Relaxed structures: amorphous Si36B35Al29 oxide

A learned potential made each cell by melting and quenching, and DFT then relaxed it at 0 K.

A cell of the glass, with its volume free (Al11B13O62Si13), relaxed in r2SCAN+rVV10:
99
Lattice="10.671 0 0 0 10.671 0 0 0 10.671" pbc="T T T"
O 3.294 4.281 0.03
O 1.08 2.48 0.11
O 4.746 8.611 0.327
O 9.03 0.812 0.466
O 9.612 3.576 0.545
Si 5.295 10.05 0.649
O 5.361 2.529 0.791
Si 10.441 5.161 0.812
O 5.45 5.943 0.896
Al 2.184 3.49 1.048
O 6.849 10.04 1.077
O 9.266 9.032 1.317
Al 8.477 7.516 1.444
Si 8.389 10.364 1.446
O 1.1 4.75 1.554
B 9.211 2.951 1.825
O 9.624 6.163 1.782
O 4.556 0.239 1.874
Si 4.659 1.838 2.061
O 3.036 2.308 2.233
O 10.343 2.443 2.439
O 8.051 3.17 2.378
Si 5.31 6.085 2.447
O 5.558 7.675 2.843
O 8.26 0.164 3.01
O 1.664 10.315 3.047
O 3.844 5.623 3.078
O 6.447 5.256 3.213
O 8.345 7.508 3.247
O 0.668 8.131 3.299
O 5.461 2.393 3.383
Al 2.341 1.135 3.491
Al 6.806 3.628 3.491
B 0.701 9.457 3.514
Al 10.164 6.908 3.639
B 10.432 2.183 3.752
O 1.072 2.179 4.285
O 0.147 5.452 4.321
B 3.496 6.063 4.337
O 10.384 10.037 4.334
Si 9.054 0.23 4.408
Si 5.41 8.029 4.405
O 3.746 0.882 4.545
O 9.404 1.85 4.554
B 8.073 7.636 4.59
O 4.937 9.54 4.641
B 1.201 5.024 5.032
O 2.438 5.594 5.015
O 4.303 6.991 4.975
O 6.86 7.872 5.147
B 3.887 10.256 5.097
Al 5.163 2.117 5.265
O 6.526 3.484 5.254
O 9.26 7.453 5.28
B 0.908 2.615 5.732
O 8.208 10.516 5.716
O 1.051 3.923 5.883
O 2.978 9.889 6.018
O 8.421 5.107 6.116
O 6.184 1.014 6.166
O 3.965 2.785 6.303
B 7.435 0.686 6.475
Si 6.988 4.522 6.484
O 0.545 1.675 6.567
O 5.871 5.613 6.82
Al 9.332 6.433 6.762
B 2.946 8.996 7.099
O 3.865 8.068 7.309
O 0.268 6.249 7.419
O 8.09 1.24 7.626
Al 5.087 6.905 7.669
Si 3.537 2.877 7.842
O 7.229 3.527 7.761
O 1.868 9.245 7.922
O 2.999 4.392 8.089
O 8.551 7.196 8.088
Al 0.828 1.418 8.246
B 7.482 2.346 8.277
O 2.476 1.803 8.392
O 6.156 7.907 8.703
B 0.74 9.283 8.655
O 4.852 2.702 8.798
O 0.098 10.531 8.791
Si 0.568 6.623 8.945
Si 7.74 8.113 9.082
O 10.058 2.164 9.189
O 4.578 6.142 9.212
O 8.167 9.642 9.167
O 0.206 8.196 9.265
Al 9.056 0.446 9.372
Si 3.229 5.253 9.438
O 2.064 6.373 9.475
O 7.184 2.025 9.587
O 5.145 0.367 10.019
Si 5.586 1.916 9.959
O 10.348 5.688 9.977
B 10.505 2.656 10.39
Al 5.554 7.191 10.37
O 7.517 7.4 10.625
